Relaxed surfaces of Sr2Cu5Al5 (Cmmm)

Miller indices refer to the conventional cell with roughly a = 5.4 Å, b = 9.4 Å, c = 8.2 Å. A slab's termination, or an adsorbate's site, needn't be the most stable one. Unless it was free, the lattice is the bulk crystal's, which may come from another functional.

A (010) slab (15 Al, 15 Cu and 6 Sr atoms), relaxed in r2SCAN with the first 12 atoms held:
36
Lattice="5.4205 0 0 0 8.2347 0 0 0 27.957" pbc="T T F"
Cu 0 0 12.412
Sr 2.71 2.048 12.412
Al 0 4.117 12.412
Sr 2.71 6.187 12.412
Cu 0 2.049 13.99
Cu 0 6.186 13.99
Al 1.355 0 14.767
Al 4.065 0 14.767
Al 1.355 4.117 14.767
Al 4.065 4.117 14.767
Cu 2.71 2.049 15.545
Cu 2.71 6.186 15.545
Sr 0 2.06 7.605
Sr 0 6.175 7.605
Al 2.71 4.117 7.737
Cu 2.71 0 8.049
Cu 2.71 2.077 9.341
Cu 2.71 6.158 9.341
Al 1.334 4.117 10.02
Al 4.086 4.117 10.02
Al 1.319 0 10.092
Al 4.102 0 10.092
Cu 0 2.057 10.838
Cu 0 6.177 10.838
Cu 2.71 0 17.134
Sr 0 2.061 17.093
Sr 0 6.173 17.093
Al 2.71 4.117 17.204
Cu 2.71 2.077 19.086
Cu 2.71 6.158 19.086
Al 1.381 0 19.432
Al 4.039 0 19.432
Al 1.363 4.117 19.62
Al 4.058 4.117 19.62
Cu 0 2.039 19.911
Cu 0 6.196 19.911

A (110) slab (15 Al, 15 Cu and 6 Sr atoms), relaxed in r2SCAN with the first 12 atoms held:
36
Lattice="5.4355 0 0 0 8.2347 0 0 0 27.9332" pbc="T T F"
Cu 2.719 2.049 12.399
Cu 2.719 6.186 12.399
Cu 1.351 0 13.185
Al 4.069 0 13.185
Al 1.351 4.117 13.185
Al 4.069 4.117 13.185
Cu 5.419 2.049 13.972
Cu 5.419 6.186 13.972
Al 5.42 0 15.535
Sr 2.703 2.048 15.535
Al 5.42 4.117 15.535
Sr 2.703 6.187 15.535
Cu 5.41 2.037 8.049
Cu 5.41 6.197 8.049
Al 1.361 4.117 8.348
Al 4.051 4.117 8.334
Al 1.37 0 8.476
Cu 4.112 0 8.637
Cu 2.729 2.067 8.99
Cu 2.729 6.168 8.99
Al 2.708 0 10.829
Al 2.71 4.117 10.766
Sr 0.006 2.056 10.864
Sr 0.006 6.179 10.864
Cu 5.416 2.063 17.09
Cu 5.416 6.171 17.09
Cu 4.094 0 17.845
Al 1.257 0 17.906
Al 1.323 4.117 17.913
Al 4.074 4.117 17.917
Cu 2.687 2.061 18.602
Cu 2.687 6.173 18.602
Al 2.793 0 19.996
Al 2.699 4.117 20.186
Sr 5.419 2.073 20.334
Sr 5.419 6.162 20.334

A (111) slab (15 Al, 15 Cu and 6 Sr atoms), relaxed in r2SCAN with the first 12 atoms held:
36
Lattice="5.4355 0 0 2.7328 9.4809 0 0 0 26.9702" pbc="T T F"
Cu 2.716 2.554 11.781
Al 2.718 0 12.123
Al 1.366 4.74 12.123
Al 4.084 4.74 12.123
Cu 5.452 6.927 12.465
Sr 5.436 1.778 13.138
Cu 2.716 6.147 13.832
Al 2.718 3.576 14.163
Cu 4.084 8.317 14.163
Al 6.802 8.317 14.163
Cu 2.719 1.005 14.495
Sr 5.436 5.374 15.189
Cu 5.419 4.885 7.981
Al 6.786 7.105 7.983
Al 4.116 7.162 8.004
Al 5.338 2.276 8.21
Cu 2.674 9.231 8.536
Sr 2.705 4.064 8.895
Cu 5.512 8.595 9.571
Al 1.415 1.168 10.061
Cu 4.065 1.199 10.12
Al 5.455 6.006 10.122
Cu 5.455 3.36 10.473
Sr 2.748 7.703 11.112
Cu 5.418 0.227 15.882
Al 2.784 7.155 16.115
Al 4.048 2.378 16.24
Al 1.346 2.397 16.254
Cu 2.763 4.572 16.493
Sr 5.455 8.963 17.365
Cu 5.332 3.871 17.874
Cu 6.8 5.98 18.017
Al 4.074 6.012 18.218
Al 5.405 1.278 18.304
Cu 2.776 8.197 18.311
Sr 2.606 3.196 19.312

A (021) slab (15 Al, 15 Cu and 6 Sr atoms), relaxed in r2SCAN with the first 12 atoms held:
36
Lattice="5.4205 0 0 -2.7102 9.4873 0 0 0 27.004" pbc="T T F"
Sr 0 1.777 11.79
Cu 2.71 6.153 12.475
Al 2.71 3.574 12.817
Al -1.355 8.317 12.817
Al 1.355 8.317 12.817
Cu 2.71 0.994 13.16
Sr 0 5.37 13.845
Cu 0 0.222 14.51
Al 1.355 2.404 14.862
Al 4.065 2.404 14.862
Cu 2.71 7.147 14.862
Cu 2.71 4.586 15.214
Sr 2.709 4.054 7.641
Al -0.001 5.89 8.693
Cu -0.002 8.437 8.698
Al 1.388 1.136 8.819
Al 4.03 1.139 8.817
Cu 0 3.282 9.098
Sr 2.708 7.652 9.66
Cu 2.709 2.587 10.451
Al 1.362 4.755 10.735
Al 4.057 4.754 10.736
Cu 2.709 0.022 10.87
Cu -0.002 6.932 11.104
Sr 0 8.931 15.899
Cu 0.001 3.757 16.508
Al 0.002 1.101 16.858
Al -1.377 5.995 16.856
Al 1.379 5.996 16.854
Cu 2.711 7.935 17.685
Sr 2.713 3.138 18.161
Cu 0.003 7.446 18.43
Cu 0.003 4.817 18.644
Al 1.345 0.068 19.037
Al 4.077 0.068 19.036
Cu 0.002 2.25 18.968

A (101) slab (25 Al, 25 Cu and 10 Sr atoms), relaxed in r2SCAN with the first 24 atoms held:
60
Lattice="9.4233 0 0 0 9.8586 0 0 0 25.5932" pbc="T T F"
Sr 0 1.71 11.09
Cu 3.134 1.711 11.09
Cu 6.29 1.711 11.09
Al 2.356 4.184 11.096
Al 7.067 4.184 11.096
Cu 1.578 6.657 11.101
Sr 4.712 6.658 11.102
Cu 7.845 6.657 11.101
Al 2.356 9.114 11.096
Al 7.067 9.114 11.096
Al 4.712 3.439 12.228
Cu 0 8.368 12.228
Cu 1.578 0.221 13.354
Sr 4.712 0.22 13.353
Cu 7.845 0.221 13.354
Al 2.356 2.694 13.36
Al 7.067 2.694 13.36
Sr 0 5.168 13.366
Cu 3.134 5.167 13.365
Cu 6.29 5.167 13.365
Al 2.356 7.623 13.36
Al 7.067 7.623 13.36
Al 0 1.949 14.491
Cu 4.712 6.878 14.491
Al 4.712 6.553 7.864
Cu 0 1.497 8.175
Sr 0 8.124 8.548
Sr 4.712 3.15 8.581
Al 2.412 5.677 8.813
Al 7.012 5.677 8.813
Al 2.344 0.72 8.859
Al 7.079 0.72 8.859
Cu 3.168 8.158 8.93
Cu 6.256 8.158 8.93
Cu 1.6 3.18 8.965
Cu 7.823 3.18 8.965
Al 0 4.995 9.781
Cu 4.712 0.062 9.899
Al 2.335 1.137 15.613
Al 7.089 1.137 15.613
Cu 1.517 3.612 15.636
Cu 7.906 3.612 15.636
Al 2.428 6.13 15.598
Al 6.995 6.13 15.598
Sr 0 8.593 15.617
Sr 4.712 3.704 15.654
Cu 3.248 8.566 15.656
Cu 6.175 8.566 15.656
Cu 0 5.405 16.749
Al 4.712 0.485 16.976
Cu 2.963 2.234 17.687
Cu 6.46 2.234 17.687
Cu 1.624 7.115 17.713
Cu 7.799 7.115 17.713
Al 2.168 4.663 17.821
Al 7.256 4.663 17.821
Al 2.351 9.512 17.865
Al 7.072 9.512 17.865
Sr 0 2.105 18.152
Sr 4.712 7.062 18.16

A (100) slab (20 Al, 20 Cu and 8 Sr atoms), relaxed in r2SCAN:
48
Lattice="8.2347 0 0 0 9.4233 0 0 0 26.2409" pbc="T T F"
Al 4.117 2.475 7.784
Al 0 2.706 7.913
Sr 2.059 0.029 8.848
Sr 6.175 0.029 8.848
Al 4.117 4.796 8.964
Cu 2.085 3.335 9.062
Cu 6.15 3.335 9.062
Cu 0 4.722 9.344
Cu 2.041 6.089 9.384
Cu 6.194 6.089 9.384
Al 4.117 7.044 10.335
Al 4.117 2.353 10.428
Al 0 7.091 10.381
Al 0 2.266 10.493
Cu 2.064 7.83 11.626
Cu 6.171 7.83 11.626
Cu 0 9.373 11.635
Cu 2.065 1.485 11.735
Cu 6.169 1.485 11.735
Al 4.117 9.385 11.65
Sr 2.038 4.633 11.883
Sr 6.196 4.633 11.883
Al 4.117 2.335 13.139
Al 0 7.019 13.082
Al 4.117 7.046 13.102
Al 0 2.307 13.159
Sr 2.038 9.345 14.358
Sr 6.196 9.345 14.358
Cu 2.065 6.196 14.506
Cu 6.169 6.196 14.506
Cu 2.064 3.118 14.615
Cu 6.171 3.118 14.615
Cu 0 4.661 14.606
Al 4.117 4.673 14.591
Al 0 6.977 15.748
Al 4.117 7.064 15.813
Al 4.117 2.332 15.906
Al 0 2.38 15.86
Cu 0 0.01 16.897
Cu 2.041 1.378 16.857
Cu 6.194 1.378 16.857
Cu 2.085 8.046 17.179
Cu 6.15 8.046 17.179
Al 4.117 0.085 17.277
Sr 2.059 4.74 17.393
Sr 6.175 4.74 17.393
Al 0 7.418 18.328
Al 4.117 7.187 18.457

A (130) slab (20 Al, 20 Cu and 8 Sr atoms), relaxed in r2SCAN with the first 20 atoms held:
48
Lattice="8.2347 0 0 0 9.3972 0 0 0 26.271" pbc="T T F"
Al 0 0.009 11.777
Al 4.117 0.009 11.777
Cu 2.049 1.571 11.77
Cu 6.186 1.571 11.77
Sr 2.048 4.707 11.777
Sr 6.187 4.707 11.777
Cu 2.049 7.843 11.783
Cu 6.186 7.843 11.783
Cu 0 2.362 13.135
Al 4.117 2.362 13.135
Al 0 7.061 13.135
Al 4.117 7.061 13.135
Sr 2.048 0.017 14.494
Sr 6.187 0.017 14.494
Cu 2.049 3.154 14.501
Cu 6.186 3.154 14.501
Al 0 4.716 14.494
Al 4.117 4.716 14.494
Cu 2.049 6.279 14.488
Cu 6.186 6.279 14.488
Al 4.117 2.543 7.792
Cu 0 2.586 8.094
Sr 2.044 0.047 8.908
Sr 6.19 0.047 8.908
Al 4.117 4.894 8.929
Cu 2.09 3.414 9.04
Cu 6.145 3.414 9.04
Al 0 4.907 9.087
Cu 2.042 6.231 9.356
Cu 6.193 6.231 9.356
Al 4.117 2.361 10.42
Al 4.117 7.123 10.372
Al 0 2.362 10.461
Cu 0 7.095 10.483
Cu 0 7.061 15.773
Al 0 2.444 15.851
Al 4.117 2.432 15.88
Al 4.117 7.098 15.867
Cu 2.049 1.542 16.909
Cu 6.186 1.542 16.909
Al 0 0.22 17.285
Al 4.117 0.223 17.328
Cu 2.076 8.206 17.344
Cu 6.159 8.206 17.344
Sr 2.07 4.792 17.38
Sr 6.164 4.792 17.38
Al 0 7.216 18.223
Al 4.117 7.278 18.49

A (010) slab (30 Al, 30 Cu and 12 Sr atoms), relaxed in r2SCAN:
72
Lattice="5.4205 0 0 0 16.4694 0 0 0 29.5349" pbc="T T F"
Sr 0 10.261 7.633
Sr 0 14.474 7.6
Al 2.71 12.302 7.709
Cu 2.71 16.459 8.144
Cu 2.71 10.266 9.347
Cu 2.71 14.363 9.306
Cu 2.71 2.028 9.551
Cu 2.71 6.2 9.614
Al 1.352 4.112 9.918
Al 4.068 4.112 9.918
Al 1.333 12.342 9.993
Al 4.088 12.342 9.993
Al 1.34 8.262 10.077
Al 4.08 8.262 10.077
Al 1.321 16.442 10.152
Al 4.1 16.442 10.152
Cu 0 6.172 10.309
Cu 0 2.08 10.493
Cu 0 10.282 10.814
Cu 0 14.404 10.828
Al 0 4.128 12.325
Cu 0 0.045 12.432
Sr 2.71 2.071 12.443
Sr 2.71 6.189 12.442
Cu 0 8.226 12.414
Sr 2.71 10.299 12.414
Al 0 12.345 12.367
Sr 2.71 14.402 12.407
Cu 0 10.31 13.977
Cu 0 14.417 13.956
Cu 0 2.062 14.058
Cu 0 6.193 14.066
Al 1.353 4.128 14.745
Al 4.067 4.128 14.745
Al 1.358 0.009 14.77
Al 4.063 0.009 14.77
Al 1.352 8.244 14.765
Al 4.068 8.244 14.765
Al 1.357 12.363 14.79
Al 4.063 12.363 14.79
Cu 2.71 10.297 15.477
Cu 2.71 14.428 15.469
Cu 2.71 2.075 15.558
Cu 2.71 6.182 15.579
Sr 0 2.064 17.121
Sr 0 6.167 17.128
Cu 2.71 8.28 17.103
Sr 0 10.306 17.092
Sr 0 14.423 17.093
Cu 2.71 16.461 17.121
Al 2.71 4.11 17.168
Al 2.71 12.362 17.21
Cu 2.71 2.048 18.721
Cu 2.71 6.169 18.707
Cu 2.71 10.315 19.042
Cu 2.71 14.406 19.226
Al 1.39 8.207 19.383
Al 4.031 8.207 19.383
Al 1.37 0.027 19.458
Al 4.05 0.027 19.458
Al 1.377 4.107 19.542
Al 4.043 4.107 19.542
Al 1.358 12.347 19.617
Al 4.063 12.347 19.617
Cu 0 14.434 19.921
Cu 0 10.263 19.984
Cu 0 2.031 20.188
Cu 0 6.128 20.229
Cu 0 8.225 21.391
Al 0 4.068 21.826
Sr 2.71 2.026 21.902
Sr 2.71 6.239 21.935

A (110) slab (30 Al, 30 Cu and 12 Sr atoms), relaxed in r2SCAN:
72
Lattice="5.4355 0 0 0 16.4694 0 0 0 29.4958" pbc="T T F"
Sr 2.7 14.407 7.552
Sr 2.817 10.136 7.716
Al 0.032 12.246 7.707
Al 5.204 0.097 8.038
Cu 0.014 14.39 9.247
Cu 0.061 10.246 9.352
Cu 0.03 2.048 9.515
Cu 5.368 6.223 9.614
Al 1.364 4.148 9.927
Al 4.072 4.119 9.91
Al 1.403 12.347 9.976
Al 4.078 12.327 9.975
Al 1.446 16.456 10.03
Al 1.353 8.234 10.052
Cu 4.099 8.291 10.173
Cu 4.035 16.445 10.154
Cu 2.748 6.182 10.513
Cu 2.737 2.097 10.57
Cu 2.741 14.402 10.801
Cu 2.71 10.282 10.853
Al 2.709 4.146 12.328
Al 2.722 12.35 12.347
Sr 0.009 14.443 12.349
Al 2.684 0.051 12.415
Sr 0 2.062 12.42
Al 2.704 8.197 12.419
Sr 0.009 10.289 12.404
Sr 0.008 6.188 12.453
Cu 2.735 10.298 13.944
Cu 2.733 14.408 13.913
Cu 2.723 2.077 14.021
Cu 2.727 6.195 14.062
Cu 1.346 0.008 14.712
Al 4.062 0.011 14.733
Al 1.352 4.127 14.743
Al 4.061 4.13 14.741
Cu 1.356 8.243 14.784
Al 4.076 8.246 14.763
Al 1.351 12.362 14.753
Al 4.077 12.364 14.754
Cu 5.411 14.43 15.434
Cu 5.416 10.312 15.474
Cu 5.403 2.063 15.552
Cu 5.405 6.174 15.582
Sr 2.694 14.423 17.043
Sr 2.693 2.054 17.092
Al 5.417 4.115 17.148
Sr 2.693 6.208 17.147
Al 0.018 8.285 17.081
Sr 2.703 10.296 17.076
Al 5.435 16.432 17.077
Al 5.43 12.381 17.167
Cu 5.428 2.047 18.642
Cu 5.397 6.168 18.695
Cu 5.401 10.332 18.926
Cu 5.391 14.416 18.983
Cu 4.039 0.056 19.323
Cu 4.103 8.21 19.342
Al 1.349 -0.001 19.444
Al 1.3 4.112 19.519
Al 4.06 4.092 19.521
Al 1.256 8.221 19.466
Al 1.338 12.383 19.569
Al 4.067 12.354 19.585
Cu 2.77 14.457 19.881
Cu 2.673 10.283 19.981
Cu 2.641 2.011 20.144
Cu 2.689 6.156 20.248
Al 2.934 8.331 21.458
Sr 5.321 1.901 21.78
Al 2.67 4.012 21.788
Sr 0.003 6.172 21.944
